Relaxed structures from a DFT study of the etch step (*O)3SiF + HCl(g) → (*O)2SiClF + *OH (HCl breaking the Si-O back bond) on amorphous SiO2 with 4.1 OH per nm²

They can include metastable forms and reference structures, such as a clean host or a free molecule. Learned potentials proposed many of the starting structures, and made any amorphous part.

A slab (ClFH12O59Si29), relaxed in r2SCAN+rVV10 with the first 34 atoms held:
102
Lattice="12.0481 0 0 -0.1842 12.0409 0 0 0 25" pbc="T T F"
H 6.495 8.504 6
H 1.397 2.37 6.221
H 5.891 4.253 6.189
H 11.44 11.547 6.235
O 0.269 11.591 6.618
O 0.771 2.226 6.933
O 8.161 3.645 7.092
H 10.633 4.226 7.212
Si 6.606 3.958 7.436
Si 6.571 8.685 7.449
Si 0.771 0.764 7.654
O 7.192 10.182 7.744
H 2.94 4.14 7.884
Si 9.444 3.98 8.027
O 5.941 2.668 8.148
O 7.549 7.546 8.092
O 5.076 8.57 8.086
O 2.237 0.405 8.21
O 6.488 5.182 8.481
O 9.145 0.083 8.704
O 11.695 0.874 8.784
O 9.067 5.368 8.81
O 3.884 10.753 8.875
O 9.703 2.679 8.951
Si 7.654 6.183 8.968
Si 7.948 10.878 9.001
Si 3.326 0.06 9.347
Si 10.2 1.178 9.301
Si 4.285 9.267 9.312
O 8.806 9.659 9.647
O 2.968 8.441 9.835
O 6.863 11.426 10.101
O 5.329 9.28 10.562
O 2.308 11.819 10.685
Si 3.009 4.292 9.328
O 2.997 5.888 9.462
O 4.471 1.166 9.662
Si 5.363 2.519 9.669
O 4.382 3.752 9.985
O 1.805 3.573 10.143
O 7.343 6.425 10.543
Si 2.843 7.02 10.572
O 6.524 2.645 10.812
O 10.353 1.091 10.901
Si 9.198 9.494 11.215
O 1.397 6.788 11.277
O 10.687 10.016 11.474
O 11.743 3.259 11.563
O 4.126 7.028 11.577
O 9.055 3.194 11.743
Si 1.312 3.297 11.665
O 9.014 7.983 11.732
Si 7.104 11.502 11.708
Si 10.453 2.36 11.911
Si 4.953 8.399 11.911
O 7.962 0.878 12.015
Si 7.624 2.451 11.993
Si 7.668 7.105 11.967
Si 2.017 0.281 12.142
O 8.175 10.374 12.1
O 1.973 1.913 12.22
O 0.334 11.799 12.351
O 6.402 7.995 12.487
O 1.715 4.564 12.623
Si 1.168 6.097 12.731
O 5.856 11.361 12.733
Si 11.452 10.57 12.783
O 3.967 9.258 12.852
O 7.979 6.1 13.19
O 11.691 6.077 13.323
O 0.254 9.301 13.304
O 2.751 11.608 13.272
O 10.68 1.827 13.411
O 7.197 2.782 13.522
O 1.922 7.143 13.728
O 10.419 11.194 13.88
Si 3.351 10.261 13.964
Si 1.137 8.437 14.356
Si 5.914 11.362 14.386
Si 10.322 0.653 14.462
O 8.736 0.814 14.761
Si 8.171 6.47 14.767
O 6.209 0.821 14.95
Si 7.459 1.851 14.854
Si 11.32 6.403 14.886
H 7.471 8.761 14.929
O 2.257 9.475 14.878
O 7.158 10.433 14.9
O 4.558 10.703 14.932
H 7.985 10.929 14.964
O 9.746 6.531 15.088
O 7.427 7.828 15.229
O 0.054 7.754 15.369
H 5.795 7.505 15.49
Cl 4.63 6.878 15.565
O 7.482 5.328 15.699
O 11.227 0.767 15.79
F 11.826 5.196 15.765
H 6.533 5.468 15.844
H 7.646 3.718 16.05
O 7.638 2.745 16.158
H 11.181 1.563 16.323

A slab (ClFH12O59Si29), relaxed in r2SCAN+rVV10 with the first 34 atoms held:
102
Lattice="12.0481 0 0 -0.1842 12.0409 0 0 0 25" pbc="T T F"
H 6.495 8.504 6
H 1.397 2.37 6.221
H 5.891 4.253 6.189
H 11.44 11.547 6.235
O 0.269 11.591 6.618
O 0.771 2.226 6.933
O 8.161 3.645 7.092
H 10.633 4.226 7.212
Si 6.606 3.958 7.436
Si 6.571 8.685 7.449
Si 0.771 0.764 7.654
O 7.192 10.182 7.744
H 2.94 4.14 7.884
Si 9.444 3.98 8.027
O 5.941 2.668 8.148
O 7.549 7.546 8.092
O 5.076 8.57 8.086
O 2.237 0.405 8.21
O 6.488 5.182 8.481
O 9.145 0.083 8.704
O 11.695 0.874 8.784
O 9.067 5.368 8.81
O 3.884 10.753 8.875
O 9.703 2.679 8.951
Si 7.654 6.183 8.968
Si 7.948 10.878 9.001
Si 3.326 0.06 9.347
Si 10.2 1.178 9.301
Si 4.285 9.267 9.312
O 8.806 9.659 9.647
O 2.968 8.441 9.835
O 6.863 11.426 10.101
O 5.329 9.28 10.562
O 2.308 11.819 10.685
Si 3.012 4.296 9.33
O 3.007 5.892 9.462
O 4.471 1.166 9.661
Si 5.364 2.517 9.668
O 4.382 3.749 9.986
O 1.805 3.595 10.157
O 7.335 6.407 10.546
Si 2.847 7.022 10.573
O 6.531 2.638 10.802
O 10.355 1.089 10.901
Si 9.196 9.476 11.216
O 1.404 6.79 11.283
O 10.689 9.984 11.488
O 11.734 3.266 11.559
O 4.128 7.032 11.581
Si 1.301 3.308 11.673
O 9 7.963 11.728
Si 7.11 11.498 11.705
O 9.057 3.187 11.755
Si 10.456 2.353 11.918
Si 4.955 8.406 11.91
O 7.968 0.874 12.016
Si 7.622 2.447 11.99
Si 7.653 7.087 11.972
Si 2.012 0.285 12.14
O 8.18 10.368 12.1
O 1.96 1.918 12.219
O 0.333 11.79 12.352
O 6.403 8.003 12.479
O 1.687 4.573 12.648
Si 1.174 6.118 12.746
O 5.866 11.352 12.73
Si 11.443 10.568 12.791
O 3.971 9.265 12.853
O 7.919 6.087 13.22
O 11.696 6.146 13.335
O 0.264 9.313 13.328
O 2.759 11.623 13.269
O 10.706 1.817 13.411
O 7.168 2.782 13.507
O 1.955 7.161 13.729
O 10.39 11.2 13.864
Si 3.372 10.284 13.96
Si 1.18 8.461 14.362
Si 5.937 11.344 14.382
Si 10.313 0.661 14.475
H 8.043 10.689 14.726
O 8.734 0.874 14.763
Si 7.424 1.859 14.847
Si 8.149 6.594 14.757
Si 11.211 6.613 14.823
O 9.696 7.096 14.83
O 6.205 0.801 14.942
O 2.294 9.494 14.888
O 7.146 10.375 14.892
O 4.574 10.704 14.935
H 7.154 8.658 15.083
O 7.149 7.708 15.305
O 0.127 7.785 15.406
O 11.218 0.738 15.798
O 7.948 5.341 15.791
F 11.354 5.35 15.778
H 7.693 3.715 15.988
O 7.479 2.776 16.147
H 11.067 1.44 16.445
H 7.52 5.632 16.603
H 10.849 4.061 17.101
Cl 10.586 3.127 17.947

A slab (ClFH12O59Si29), relaxed in r2SCAN+rVV10 with the first 34 atoms held:
102
Lattice="12.0481 0 0 -0.1842 12.0409 0 0 0 25" pbc="T T F"
H 6.495 8.504 6
H 1.397 2.37 6.221
H 5.891 4.253 6.189
H 11.44 11.547 6.235
O 0.269 11.591 6.618
O 0.771 2.226 6.933
O 8.161 3.645 7.092
H 10.633 4.226 7.212
Si 6.606 3.958 7.436
Si 6.571 8.685 7.449
Si 0.771 0.764 7.654
O 7.192 10.182 7.744
H 2.94 4.14 7.884
Si 9.444 3.98 8.027
O 5.941 2.668 8.148
O 7.549 7.546 8.092
O 5.076 8.57 8.086
O 2.237 0.405 8.21
O 6.488 5.182 8.481
O 9.145 0.083 8.704
O 11.695 0.874 8.784
O 9.067 5.368 8.81
O 3.884 10.753 8.875
O 9.703 2.679 8.951
Si 7.654 6.183 8.968
Si 7.948 10.878 9.001
Si 3.326 0.06 9.347
Si 10.2 1.178 9.301
Si 4.285 9.267 9.312
O 8.806 9.659 9.647
O 2.968 8.441 9.835
O 6.863 11.426 10.101
O 5.329 9.28 10.562
O 2.308 11.819 10.685
Cl 11.509 7.655 8.587
H 10.669 6.708 8.827
Si 3.012 4.297 9.331
O 3.011 5.892 9.461
O 4.472 1.164 9.66
Si 5.366 2.515 9.671
O 4.384 3.748 9.986
O 1.807 3.599 10.165
O 7.338 6.409 10.538
Si 2.849 7.021 10.573
O 6.532 2.625 10.809
O 10.351 1.092 10.901
Si 9.214 9.471 11.208
O 1.42 6.78 11.304
O 10.701 9.988 11.492
O 11.731 3.271 11.558
O 4.14 7.029 11.573
Si 1.3 3.308 11.679
O 9.012 7.957 11.709
Si 7.117 11.485 11.704
O 9.048 3.178 11.773
Si 10.455 2.354 11.921
Si 4.961 8.402 11.909
O 7.964 0.861 12.039
Si 7.613 2.434 12.009
Si 7.662 7.089 11.964
Si 2.02 0.28 12.145
O 8.197 10.361 12.097
O 1.955 1.913 12.221
O 0.345 11.78 12.378
O 6.413 8.001 12.481
O 1.687 4.563 12.665
O 5.877 11.31 12.727
Si 1.191 6.115 12.767
Si 11.442 10.563 12.805
O 3.969 9.254 12.851
O 7.943 6.063 13.177
O 2.782 11.625 13.266
O 10.721 1.812 13.409
O 11.715 6.142 13.362
O 0.25 9.304 13.352
O 7.144 2.765 13.522
O 1.969 7.164 13.745
O 10.374 11.202 13.867
Si 3.384 10.281 13.959
Si 1.191 8.463 14.376
Si 5.968 11.277 14.379
Si 10.315 0.665 14.476
H 8.045 10.444 14.543
Si 8.23 6.5 14.727
O 8.765 0.944 14.822
Si 11.201 6.657 14.823
O 9.703 7.21 14.758
O 6.242 0.732 14.941
Si 7.4 1.853 14.871
O 2.297 9.508 14.889
O 7.153 10.268 14.865
O 4.592 10.671 14.938
H 7.051 8.401 15.136
O 7.115 7.456 15.354
O 0.15 7.785 15.432
O 8.323 5.148 15.633
O 11.264 0.724 15.78
F 11.201 5.407 15.807
H 7.504 3.712 16.05
H 9.159 5.025 16.095
O 7.34 2.76 16.181
H 11.189 1.462 16.387

A slab (ClFH12O59Si29), relaxed in r2SCAN+rVV10 with the first 34 atoms held:
102
Lattice="12.0481 0 0 -0.1842 12.0409 0 0 0 25" pbc="T T F"
H 6.495 8.504 6
H 1.397 2.37 6.221
H 5.891 4.253 6.189
H 11.44 11.547 6.235
O 0.269 11.591 6.618
O 0.771 2.226 6.933
O 8.161 3.645 7.092
H 10.633 4.226 7.212
Si 6.606 3.958 7.436
Si 6.571 8.685 7.449
Si 0.771 0.764 7.654
O 7.192 10.182 7.744
H 2.94 4.14 7.884
Si 9.444 3.98 8.027
O 5.941 2.668 8.148
O 7.549 7.546 8.092
O 5.076 8.57 8.086
O 2.237 0.405 8.21
O 6.488 5.182 8.481
O 9.145 0.083 8.704
O 11.695 0.874 8.784
O 9.067 5.368 8.81
O 3.884 10.753 8.875
O 9.703 2.679 8.951
Si 7.654 6.183 8.968
Si 7.948 10.878 9.001
Si 3.326 0.06 9.347
Si 10.2 1.178 9.301
Si 4.285 9.267 9.312
O 8.806 9.659 9.647
O 2.968 8.441 9.835
O 6.863 11.426 10.101
O 5.329 9.28 10.562
O 2.308 11.819 10.685
Si 3.008 4.295 9.33
O 2.996 5.891 9.472
O 4.47 1.167 9.661
Si 5.364 2.519 9.67
O 4.379 3.75 9.985
O 1.8 3.589 10.152
O 7.336 6.414 10.544
Si 2.846 7.025 10.58
O 6.521 2.642 10.816
O 10.353 1.088 10.9
Si 9.195 9.476 11.215
O 1.405 6.803 11.298
O 10.692 9.984 11.469
O 11.733 3.262 11.566
O 4.126 7.036 11.588
O 9.053 3.191 11.742
Si 1.3 3.305 11.669
O 9.004 7.964 11.732
Si 7.112 11.495 11.71
Si 10.448 2.353 11.913
Si 4.956 8.41 11.914
O 7.967 0.874 12.011
Si 7.623 2.446 11.994
Si 7.655 7.09 11.972
Si 2.009 0.289 12.134
O 8.186 10.369 12.099
O 1.966 1.921 12.219
O 0.325 11.805 12.321
O 6.405 8.007 12.477
O 1.69 4.57 12.641
Si 1.167 6.109 12.749
O 5.873 11.351 12.747
Si 11.46 10.566 12.761
O 3.97 9.266 12.86
O 7.918 6.08 13.207
O 11.686 6.132 13.327
O 0.3 9.314 13.275
O 2.736 11.618 13.27
O 10.678 1.812 13.407
O 7.203 2.769 13.526
O 1.935 7.137 13.761
O 10.438 11.179 13.867
Si 3.358 10.284 13.962
Si 1.165 8.459 14.346
Si 5.929 11.353 14.401
Si 10.328 0.633 14.46
O 8.747 0.798 14.764
Si 8.108 6.548 14.764
Si 11.23 6.534 14.844
Si 7.473 1.835 14.855
O 9.686 6.892 14.926
O 2.28 9.485 14.888
O 7.118 10.381 14.938
O 4.549 10.732 14.936
O 6.223 0.812 14.963
H 7.219 8.686 15.076
H 7.988 10.777 15.066
O 7.169 7.73 15.269
O 0.054 7.826 15.37
O 11.256 0.761 15.771
O 7.705 5.314 15.76
F 11.545 5.313 15.789
H 7.708 3.705 16.003
O 7.641 2.74 16.155
H 11.162 1.529 16.338
H 10.711 9.135 16.35
H 7.147 5.626 16.48
Cl 9.736 9.71 16.966

A slab (ClFH12O59Si29), relaxed in r2SCAN+rVV10 with the first 34 atoms held:
102
Lattice="12.0481 0 0 -0.1842 12.0409 0 0 0 25" pbc="T T F"
H 6.495 8.504 6
H 1.397 2.37 6.221
H 5.891 4.253 6.189
H 11.44 11.547 6.235
O 0.269 11.591 6.618
O 0.771 2.226 6.933
O 8.161 3.645 7.092
H 10.633 4.226 7.212
Si 6.606 3.958 7.436
Si 6.571 8.685 7.449
Si 0.771 0.764 7.654
O 7.192 10.182 7.744
H 2.94 4.14 7.884
Si 9.444 3.98 8.027
O 5.941 2.668 8.148
O 7.549 7.546 8.092
O 5.076 8.57 8.086
O 2.237 0.405 8.21
O 6.488 5.182 8.481
O 9.145 0.083 8.704
O 11.695 0.874 8.784
O 9.067 5.368 8.81
O 3.884 10.753 8.875
O 9.703 2.679 8.951
Si 7.654 6.183 8.968
Si 7.948 10.878 9.001
Si 3.326 0.06 9.347
Si 10.2 1.178 9.301
Si 4.285 9.267 9.312
O 8.806 9.659 9.647
O 2.968 8.441 9.835
O 6.863 11.426 10.101
O 5.329 9.28 10.562
O 2.308 11.819 10.685
Si 2.994 4.289 9.335
O 2.939 5.88 9.497
O 4.46 1.17 9.654
Si 5.35 2.52 9.66
O 4.378 3.76 9.977
O 1.803 3.564 10.162
O 7.371 6.443 10.542
Si 2.903 7.03 10.598
O 6.509 2.615 10.792
O 10.287 1.041 10.902
Si 9.188 9.511 11.212
O 1.517 6.934 11.401
O 11.689 3.176 11.456
O 4.239 6.991 11.524
O 10.647 10.101 11.472
O 9.003 3.163 11.736
Si 1.241 3.276 11.656
O 9.092 7.976 11.711
Si 7.063 11.478 11.72
Si 10.398 2.326 11.889
Si 5.029 8.372 11.905
Si 7.57 2.432 12.002
Si 7.744 7.087 11.972
Si 1.991 0.266 12.142
O 7.904 0.855 12.083
O 8.125 10.33 12.1
O 1.931 1.906 12.231
H 10.791 6.718 12.213
O 0.31 11.794 12.401
O 11.317 5.946 12.46
O 6.471 7.951 12.51
O 1.486 4.577 12.633
Si 0.878 6.099 12.629
O 5.813 11.298 12.729
Si 11.323 10.653 12.831
O 4 9.16 12.86
O 8.155 6.032 13.108
O 2.728 11.538 13.23
O 10.662 1.875 13.405
O -0.038 9.323 13.44
O 7.071 2.83 13.487
O 1.22 6.985 13.949
Si 3.321 10.187 13.918
O 10.257 11.325 13.859
H 10.449 4.515 13.954
Si 5.87 11.309 14.395
Si 10.211 0.773 14.501
Si 0.862 8.48 14.486
O 9.772 4.547 14.64
Si 8.849 5.868 14.566
O 2.198 9.351 14.742
H 7.962 10.558 14.844
O 6.129 0.798 14.893
O 8.667 1.063 14.857
Si 7.28 1.935 14.856
O 9.697 7.23 14.897
O 4.481 10.67 14.919
O 7.032 10.344 14.958
O 7.721 5.591 15.709
O 11.157 0.83 15.806
O -0.044 8.283 15.816
H 7.057 6.261 15.888
O 7.166 2.874 16.143
H 7.34 3.824 16.055
Si 10.434 8.036 16.09
F 9.72 9.439 16.196
H 11.006 1.525 16.449
Cl 10.218 7.079 17.85

A slab (ClFH12O59Si29), relaxed in r2SCAN+rVV10 with the first 34 atoms held:
102
Lattice="12.0481 0 0 -0.1842 12.0409 0 0 0 25" pbc="T T F"
H 6.495 8.504 6
H 1.397 2.37 6.221
H 5.891 4.253 6.189
H 11.44 11.547 6.235
O 0.269 11.591 6.618
O 0.771 2.226 6.933
O 8.161 3.645 7.092
H 10.633 4.226 7.212
Si 6.606 3.958 7.436
Si 6.571 8.685 7.449
Si 0.771 0.764 7.654
O 7.192 10.182 7.744
H 2.94 4.14 7.884
Si 9.444 3.98 8.027
O 5.941 2.668 8.148
O 7.549 7.546 8.092
O 5.076 8.57 8.086
O 2.237 0.405 8.21
O 6.488 5.182 8.481
O 9.145 0.083 8.704
O 11.695 0.874 8.784
O 9.067 5.368 8.81
O 3.884 10.753 8.875
O 9.703 2.679 8.951
Si 7.654 6.183 8.968
Si 7.948 10.878 9.001
Si 3.326 0.06 9.347
Si 10.2 1.178 9.301
Si 4.285 9.267 9.312
O 8.806 9.659 9.647
O 2.968 8.441 9.835
O 6.863 11.426 10.101
O 5.329 9.28 10.562
O 2.308 11.819 10.685
Si 2.989 4.286 9.337
O 2.917 5.875 9.507
O 4.458 1.172 9.654
Si 5.349 2.521 9.659
O 4.377 3.763 9.975
O 1.804 3.547 10.16
O 7.372 6.439 10.542
Si 2.905 7.032 10.602
O 6.508 2.615 10.791
O 10.289 1.04 10.902
Si 9.186 9.505 11.212
O 1.528 6.956 11.421
O 11.686 3.177 11.458
O 4.248 6.988 11.516
O 10.647 10.091 11.474
O 9.002 3.162 11.733
Si 1.238 3.272 11.656
O 9.09 7.97 11.712
Si 7.063 11.476 11.719
Si 10.396 2.324 11.89
Si 5.032 8.369 11.904
Si 7.569 2.431 11.999
Si 7.74 7.082 11.975
Si 1.989 0.261 12.143
O 7.904 0.854 12.082
O 8.125 10.329 12.099
O 1.924 1.901 12.236
H 10.795 6.726 12.18
O 11.319 5.951 12.426
O 0.31 11.783 12.404
O 6.474 7.956 12.507
O 1.485 4.58 12.624
Si 0.877 6.102 12.627
O 5.812 11.299 12.729
Si 11.318 10.648 12.833
O 3.999 9.156 12.857
O 8.148 6.024 13.112
O 2.727 11.532 13.23
O 10.66 1.871 13.404
O 7.071 2.829 13.484
O -0.053 9.319 13.459
H 10.469 4.594 13.846
Si 3.322 10.18 13.917
O 10.247 11.323 13.854
O 1.194 6.974 13.963
Si 5.868 11.308 14.395
Si 10.208 0.77 14.499
Si 0.858 8.475 14.494
O 9.837 4.592 14.576
Si 8.866 5.883 14.558
O 2.197 9.343 14.739
H 7.964 10.554 14.815
O 6.126 0.798 14.894
O 8.666 1.066 14.859
Si 7.278 1.934 14.852
O 9.691 7.26 14.895
O 4.48 10.668 14.918
O 7.036 10.35 14.957
O 7.723 5.617 15.689
O 11.158 0.819 15.802
O -0.043 8.287 15.836
H 7.31 3.842 16.008
O 7.172 2.889 16.131
Si 10.426 8.081 16.073
F 9.736 9.495 16.159
H 11.042 1.541 16.422
H 7.755 6.128 16.5
Cl 10.125 7.144 17.844

A slab (ClFH12O59Si29), relaxed in r2SCAN+rVV10 with the first 34 atoms held:
102
Lattice="12.0481 0 0 -0.1842 12.0409 0 0 0 25" pbc="T T F"
H 6.495 8.504 6
H 1.397 2.37 6.221
H 5.891 4.253 6.189
H 11.44 11.547 6.235
O 0.269 11.591 6.618
O 0.771 2.226 6.933
O 8.161 3.645 7.092
H 10.633 4.226 7.212
Si 6.606 3.958 7.436
Si 6.571 8.685 7.449
Si 0.771 0.764 7.654
O 7.192 10.182 7.744
H 2.94 4.14 7.884
Si 9.444 3.98 8.027
O 5.941 2.668 8.148
O 7.549 7.546 8.092
O 5.076 8.57 8.086
O 2.237 0.405 8.21
O 6.488 5.182 8.481
O 9.145 0.083 8.704
O 11.695 0.874 8.784
O 9.067 5.368 8.81
O 3.884 10.753 8.875
O 9.703 2.679 8.951
Si 7.654 6.183 8.968
Si 7.948 10.878 9.001
Si 3.326 0.06 9.347
Si 10.2 1.178 9.301
Si 4.285 9.267 9.312
O 8.806 9.659 9.647
O 2.968 8.441 9.835
O 6.863 11.426 10.101
O 5.329 9.28 10.562
O 2.308 11.819 10.685
Si 2.988 4.281 9.335
O 2.912 5.871 9.505
O 4.462 1.171 9.656
Si 5.352 2.522 9.661
O 4.373 3.758 9.979
O 1.795 3.532 10.144
O 7.367 6.426 10.542
Si 2.891 7.03 10.599
O 6.519 2.63 10.787
O 10.316 1.064 10.903
Si 9.182 9.508 11.215
O 1.505 6.928 11.408
O 11.695 3.231 11.502
O 4.228 6.989 11.521
O 10.64 10.102 11.472
O 9.021 3.174 11.742
Si 1.269 3.269 11.658
O 9.059 7.985 11.699
Si 7.067 11.488 11.718
H 10.966 5.478 11.809
Si 10.413 2.331 11.908
Si 5.027 8.366 11.903
Si 7.58 2.442 11.997
Si 7.742 7.084 11.971
Si 1.984 0.251 12.142
O 7.919 0.867 12.063
O 8.126 10.344 12.104
O 1.93 1.892 12.234
O 0.298 11.797 12.39
O 6.459 7.935 12.513
O 1.587 4.573 12.605
O 11.341 5.927 12.574
Si 0.914 6.074 12.647
O 5.812 11.322 12.725
Si 11.322 10.647 12.828
O 4.002 9.159 12.859
O 8.153 6.022 13.104
O 2.709 11.518 13.234
O 10.678 1.865 13.415
O -0.014 9.335 13.438
O 7.076 2.83 13.482
Si 3.317 10.173 13.923
O 10.26 11.317 13.863
O 1.202 6.964 13.966
H 10.558 4.621 14.088
Si 5.865 11.316 14.391
Si 10.211 0.762 14.508
Si 0.855 8.472 14.488
Si 8.846 5.887 14.566
O 9.789 4.58 14.668
O 2.208 9.32 14.749
O 8.666 1.06 14.845
H 7.955 10.534 14.797
O 6.126 0.804 14.896
Si 7.282 1.936 14.854
O 9.661 7.261 14.914
O 7.025 10.347 14.948
O 4.476 10.676 14.915
O 7.703 5.589 15.693
O 11.146 0.82 15.82
H 6.987 6.217 15.804
O -0.059 8.285 15.813
H 7.354 3.83 16.046
O 7.177 2.88 16.137
Si 10.416 8.058 16.098
F 9.724 9.471 16.207
H 10.971 1.497 16.476
Cl 10.208 7.108 17.863

A slab (ClFH12O59Si29), relaxed in r2SCAN+rVV10 with the first 34 atoms held:
102
Lattice="12.0481 0 0 -0.1842 12.0409 0 0 0 25" pbc="T T F"
H 6.495 8.504 6
H 1.397 2.37 6.221
H 5.891 4.253 6.189
H 11.44 11.547 6.236
O 0.269 11.59 6.618
O 0.771 2.226 6.933
O 8.161 3.645 7.092
H 10.634 4.226 7.212
Si 6.606 3.958 7.436
Si 6.571 8.685 7.449
Si 0.771 0.764 7.654
O 7.192 10.182 7.744
H 2.94 4.14 7.884
Si 9.444 3.98 8.027
O 5.941 2.668 8.148
O 7.549 7.546 8.092
O 5.076 8.57 8.086
O 2.237 0.405 8.21
O 6.488 5.182 8.481
O 9.145 0.083 8.704
O 11.695 0.874 8.784
O 9.067 5.368 8.81
O 3.884 10.753 8.875
O 9.703 2.679 8.951
Si 7.654 6.183 8.968
Si 7.948 10.878 9
Si 3.326 0.06 9.346
Si 10.2 1.178 9.301
Si 4.285 9.267 9.312
O 8.806 9.659 9.647
O 2.968 8.441 9.835
O 6.863 11.426 10.101
O 5.329 9.28 10.562
O 2.308 11.819 10.685
Si 2.98 4.283 9.338
O 2.884 5.87 9.518
O 4.456 1.174 9.654
Si 5.344 2.525 9.659
O 4.377 3.771 9.971
O 1.806 3.523 10.156
O 7.385 6.413 10.556
Si 2.898 7.032 10.609
O 6.497 2.609 10.801
O 10.28 1.051 10.905
Si 9.202 9.501 11.205
O 11.691 3.163 11.458
O 1.548 6.978 11.466
O 4.265 6.974 11.494
O 10.666 10.084 11.46
O 8.987 3.163 11.743
Si 1.24 3.271 11.657
O 9.094 7.968 11.702
Si 7.075 11.462 11.716
Si 10.39 2.339 11.897
Si 5.027 8.361 11.889
Si 7.562 2.419 12.004
Si 7.741 7.09 11.973
Si 1.999 0.263 12.146
O 7.9 0.842 12.085
O 8.147 10.328 12.097
O 1.93 1.899 12.244
H 10.757 6.714 12.312
O 11.317 5.933 12.393
O 0.324 11.775 12.417
O 6.479 7.986 12.483
O 1.495 4.583 12.609
Si 0.854 6.095 12.635
O 5.829 11.262 12.732
O 3.984 9.142 12.832
Si 11.334 10.631 12.825
O 8.123 6.129 13.216
O 2.75 11.535 13.229
O 10.63 1.873 13.417
O 7.064 2.781 13.5
O -0.048 9.302 13.454
O 10.255 11.298 13.845
Si 3.322 10.165 13.897
O 1.158 6.954 13.992
Si 5.87 11.26 14.388
Si 10.212 0.741 14.49
Si 0.865 8.468 14.497
O 2.206 9.334 14.723
Si 8.358 6.551 14.772
O 6.136 0.733 14.918
O 8.665 1.004 14.87
Si 7.276 1.878 14.858
O 9.782 7.372 14.908
O 7.056 10.288 14.943
O 4.495 10.606 14.908
H 7.96 10.618 14.951
H 7.073 8.38 15.196
O 7.174 7.435 15.4
O 8.489 5.161 15.619
O 11.169 0.781 15.79
O 0.013 8.36 15.878
H 7.462 3.743 15.985
O 7.158 2.832 16.137
Si 10.497 8.126 16.142
H 11.048 1.472 16.442
F 9.784 9.514 16.375
H 8.916 5.281 16.475
Cl 10.265 7.038 17.846
